Relaxed crystal structures

Na2CaMnCl6 (R-3), relaxed in r2SCAN+U:
{"group": "R-3", "cell": {"a": 6.773, "c": 37.588}, "sites": [["Na", "6c", 0, 0, 0.0709], ["Na", "6c", 0, 0, 0.4235], ["Ca", "6c", 0, 0, 0.1721], ["Mn", "6c", 0, 0, 0.3292], ["Cl", "18f", -0.0085, -0.3113, 0.1245], ["Cl", "18f", 0.0286, 0.3215, 0.3711]]}

Li3MnCl5 (P2/m), relaxed in r2SCAN+U:
{"group": "P2/m", "cell": {"a": 6.435, "b": 3.702, "c": 15.436, "beta": 98.36}, "sites": [["Mn", "1a", 0, 0, 0], ["Mn", "1e", 0.5, 0.5, 0], ["Li", "2m", 0.4106, 0, 0.2601], ["Li", "2m", 0.8198, 0, 0.4023], ["Li", "2n", 0.2849, 0.5, 0.4059], ["Cl", "2m", 0.6988, 0, 0.0902], ["Cl", "2n", 0.1988, 0.5, 0.092], ["Cl", "2m", 0.1058, 0, 0.3119], ["Cl", "2n", 0.6029, 0.5, 0.3045], ["Cl", "1g", 0.5, 0, 0.5], ["Cl", "1f", 0, 0.5, 0.5]]}

Na3MnI2Cl3 (P2/m), relaxed in r2SCAN+U:
{"group": "P2/m", "cell": {"a": 7.582, "b": 4.033, "c": 16.37, "beta": 98.44}, "sites": [["Mn", "1a", 0, 0, 0], ["Mn", "1e", 0.5, 0.5, 0], ["I", "2m", 0.3667, 0, 0.1032], ["I", "2n", 0.8641, 0.5, 0.1014], ["Na", "2m", 0.4458, 0, 0.3287], ["Na", "2m", 0.946, 0, 0.3296], ["Na", "2n", 0.2503, 0.5, 0.4999], ["Cl", "2n", 0.1944, 0.5, 0.3239], ["Cl", "2n", 0.6941, 0.5, 0.3244], ["Cl", "1g", 0.5, 0, 0.5], ["Cl", "1c", 0, 0, 0.5]]}

Li3MnBr2Cl3 (Pm), relaxed in r2SCAN+U:
{"group": "Pm", "cell": {"a": 6.897, "b": 3.986, "c": 15.44, "beta": 98.6}, "sites": [["Mn", "1a", 0, 0, 0], ["Mn", "1b", 0.4988, 0.5, 0.0005], ["Br", "1a", 0.3654, 0, 0.0966], ["Br", "1b", 0.8646, 0.5, 0.0966], ["Br", "1a", 0.6337, 0, 0.9038], ["Br", "1b", 0.1341, 0.5, 0.9041], ["Li", "1b", 0.9503, 0.5, 0.3288], ["Cl", "1b", 0.2716, 0.5, 0.3093], ["Cl", "1a", 0.7716, 0, 0.3186], ["Li", "1a", 0.4362, 0, 0.333], ["Li", "1a", 0.8267, 0, 0.478], ["Cl", "1a", 0.5004, 0, 0.5004], ["Cl", "1b", 0.0005, 0.5, 0.5007], ["Li", "1b", 0.3419, 0.5, 0.523], ["Li", "1b", 0.0483, 0.5, 0.6679], ["Cl", "1b", 0.3934, 0.5, 0.6825], ["Cl", "1a", 0.8996, 0, 0.6917], ["Li", "1a", 0.5653, 0, 0.6724]]}

LiBr (Fm-3m), relaxed in r2SCAN+U:
{"group": "Fm-3m", "cell": {"a": 5.481}, "sites": [["Li", "4a", 0, 0, 0], ["Br", "4b", 0.5, 0.5, 0.5]]}

K2CaMnCl6 (R-3), relaxed in r2SCAN+U:
{"group": "R-3", "cell": {"a": 7.004, "c": 41.2}, "sites": [["K", "6c", 0, 0, 0.069], ["K", "6c", 0, 0, 0.4259], ["Ca", "6c", 0, 0, 0.1696], ["Mn", "6c", 0, 0, 0.331], ["Cl", "18f", -0.0404, -0.3212, 0.1275], ["Cl", "18f", 0.0554, 0.3268, 0.3684]]}
